Relaxed structures: Lu5Sn3O

One point defect at a time was put into Lu5Sn3O: O vacancy; Lu vacancy (site 1 of 3). The perfect cell has 36 atoms. Its lattice was held, and the atoms relaxed.

Lu5Sn3O (Fmmm), relaxed in r2SCAN+rVV10:
{"group": "Fmmm", "cell": {"a": 11.232, "b": 11.232, "c": 13.414}, "sites": [["Lu", "8e", 0.25, 0.25, 0], ["Lu", "16m", 0, 0.1506, 0.1498], ["Lu", "16n", 0.1508, 0, 0.3504], ["O", "8i", 0, 0, 0.2503], ["Sn", "8f", 0.25, 0.25, 0.25], ["Sn", "8g", 0.1465, 0, 0], ["Sn", "8h", 0, 0.1468, 0.5]]}

A neutral O vacancy in Lu5Sn3O (Fmmm), 36-atom cell, relaxed in r2SCAN:
{"group": "Amm2", "cell": {"a": 11.29, "b": 11.289, "c": 13.466}, "sites": [["Lu", "4c", 0.1476, 0, 0.1002], ["Lu", "4c", 0.1501, 0, 0.399], ["Lu", "4c", 0.3472, 0, 0.9004], ["Lu", "4c", 0.3501, 0, 0.6008], ["Lu", "4d", 0, 0.1482, 0.9009], ["Lu", "4d", 0, 0.1526, 0.5994], ["Lu", "4e", 0.5, 0.1498, 0.3989], ["Lu", "4e", 0.5, 0.1507, 0.1004], ["Lu", "8f", 0.2505, 0.25, 0.7501], ["O", "2a", 0, 0, 0.4994], ["O", "2b", 0.5, 0, 0.0002], ["O", "2b", 0.5, 0, 0.4996], ["Sn", "4c", 0.1467, 0, 0.7494], ["Sn", "4c", 0.3517, 0, 0.2485], ["Sn", "4d", 0, 0.1497, 0.2516], ["Sn", "4e", 0.5, 0.1465, 0.7506], ["Sn", "8f", 0.2519, 0.2486, 0.5]]}

A neutral O vacancy in Lu5Sn3O (Fmmm), 36-atom cell, relaxed in PBEsol:
{"group": "Amm2", "cell": {"a": 11.165, "b": 11.165, "c": 13.347}, "sites": [["Lu", "4c", 0.1489, 0, 0.0988], ["Lu", "4c", 0.1517, 0, 0.4001], ["Lu", "4c", 0.3459, 0, 0.9015], ["Lu", "4c", 0.3484, 0, 0.5997], ["Lu", "4d", 0, 0.1494, 0.9021], ["Lu", "4d", 0, 0.1537, 0.5985], ["Lu", "4e", 0.5, 0.1512, 0.3998], ["Lu", "4e", 0.5, 0.1521, 0.0994], ["Lu", "8f", 0.2504, 0.25, 0.2501], ["O", "2a", 0, 0, 0.4993], ["O", "2b", 0.5, 0, 0.0003], ["O", "2b", 0.5, 0, 0.4997], ["Sn", "4c", 0.1448, 0, 0.7497], ["Sn", "4c", 0.3538, 0, 0.2485], ["Sn", "4d", 0, 0.1474, 0.2512], ["Sn", "4e", 0.5, 0.1442, 0.7506], ["Sn", "8f", 0.2515, 0.249, 0.5]]}

A neutral O vacancy in Lu5Sn3O (Fmmm), 36-atom cell, relaxed in r2SCAN+rVV10:
{"group": "Amm2", "cell": {"a": 11.232, "b": 11.232, "c": 13.414}, "sites": [["Lu", "4c", 0.1479, 0, 0.0999], ["Lu", "4c", 0.1507, 0, 0.3993], ["Lu", "4c", 0.3465, 0, 0.9007], ["Lu", "4c", 0.3495, 0, 0.6006], ["Lu", "4d", 0, 0.1485, 0.9013], ["Lu", "4d", 0, 0.1532, 0.5992], ["Lu", "4e", 0.5, 0.1503, 0.399], ["Lu", "4e", 0.5, 0.1512, 0.1002], ["Lu", "8f", 0.2505, 0.25, 0.7501], ["O", "2a", 0, 0, 0.4995], ["O", "2b", 0.5, 0, 0.0002], ["O", "2b", 0.5, 0, 0.4996], ["Sn", "4c", 0.1461, 0, 0.7494], ["Sn", "4c", 0.3522, 0, 0.2484], ["Sn", "4d", 0, 0.149, 0.2517], ["Sn", "4e", 0.5, 0.1458, 0.7506], ["Sn", "8f", 0.2518, 0.2487, 0.5]]}

A neutral Lu vacancy (site 1 of 3) in Lu5Sn3O (Fmmm), 36-atom cell, relaxed in r2SCAN:
{"group": "C2/m", "cell": {"a": 11.289, "b": 13.466, "c": 11.29, "beta": 90.0}, "sites": [["Lu", "2b", 0, 0.5, 0], ["Lu", "2c", 0, 0, 0.5], ["Lu", "2d", 0, 0.5, 0.5], ["Lu", "8j", 0.0996, 0.1486, 0.7616], ["Lu", "8j", 0.1002, 0.3518, 0.249], ["Lu", "8j", 0.2399, 0.1476, 0.0991], ["Lu", "8j", 0.2494, 0.3501, 0.6006], ["O", "8j", 0.2493, 0.25, 0.7514], ["Sn", "4g", 0, 0.259, 0], ["Sn", "4h", 0, 0.2503, 0.5], ["Sn", "4i", 0.1021, 0, 0.2508], ["Sn", "4i", 0.1041, 0.5, 0.7497], ["Sn", "4i", 0.2494, 0, 0.6032], ["Sn", "4i", 0.2495, 0, 0.8976]]}

A neutral Lu vacancy (site 1 of 3) in Lu5Sn3O (Fmmm), 36-atom cell, relaxed in PBEsol:
{"group": "C2/m", "cell": {"a": 11.165, "b": 13.347, "c": 11.165, "beta": 90.0}, "sites": [["Lu", "2b", 0, 0.5, 0], ["Lu", "2c", 0, 0, 0.5], ["Lu", "2d", 0, 0.5, 0.5], ["Lu", "8j", 0.0979, 0.1499, 0.7602], ["Lu", "8j", 0.0987, 0.3507, 0.249], ["Lu", "8j", 0.2412, 0.1491, 0.0978], ["Lu", "8j", 0.2496, 0.3492, 0.599], ["O", "8j", 0.2491, 0.25, 0.7509], ["Sn", "4g", 0, 0.2584, 0], ["Sn", "4h", 0, 0.2502, 0.5], ["Sn", "4i", 0.1044, 0, 0.2496], ["Sn", "4i", 0.106, 0.5, 0.75], ["Sn", "4i", 0.2485, 0, 0.8955], ["Sn", "4i", 0.2491, 0, 0.6054]]}

A neutral Lu vacancy (site 1 of 3) in Lu5Sn3O (Fmmm), 36-atom cell, relaxed in r2SCAN+rVV10:
{"group": "C2/m", "cell": {"a": 11.232, "b": 13.414, "c": 11.232, "beta": 90.0}, "sites": [["Lu", "2b", 0, 0.5, 0], ["Lu", "2c", 0, 0, 0.5], ["Lu", "2d", 0, 0.5, 0.5], ["Lu", "8j", 0.0989, 0.1488, 0.7613], ["Lu", "8j", 0.0996, 0.3516, 0.2491], ["Lu", "8j", 0.2402, 0.1479, 0.0986], ["Lu", "8j", 0.2495, 0.3499, 0.6], ["O", "8j", 0.2492, 0.25, 0.7512], ["Sn", "4g", 0, 0.2587, 0], ["Sn", "4h", 0, 0.2502, 0.5], ["Sn", "4i", 0.1027, 0, 0.2504], ["Sn", "4i", 0.1047, 0.5, 0.7497], ["Sn", "4i", 0.2492, 0, 0.897], ["Sn", "4i", 0.2494, 0, 0.6039]]}
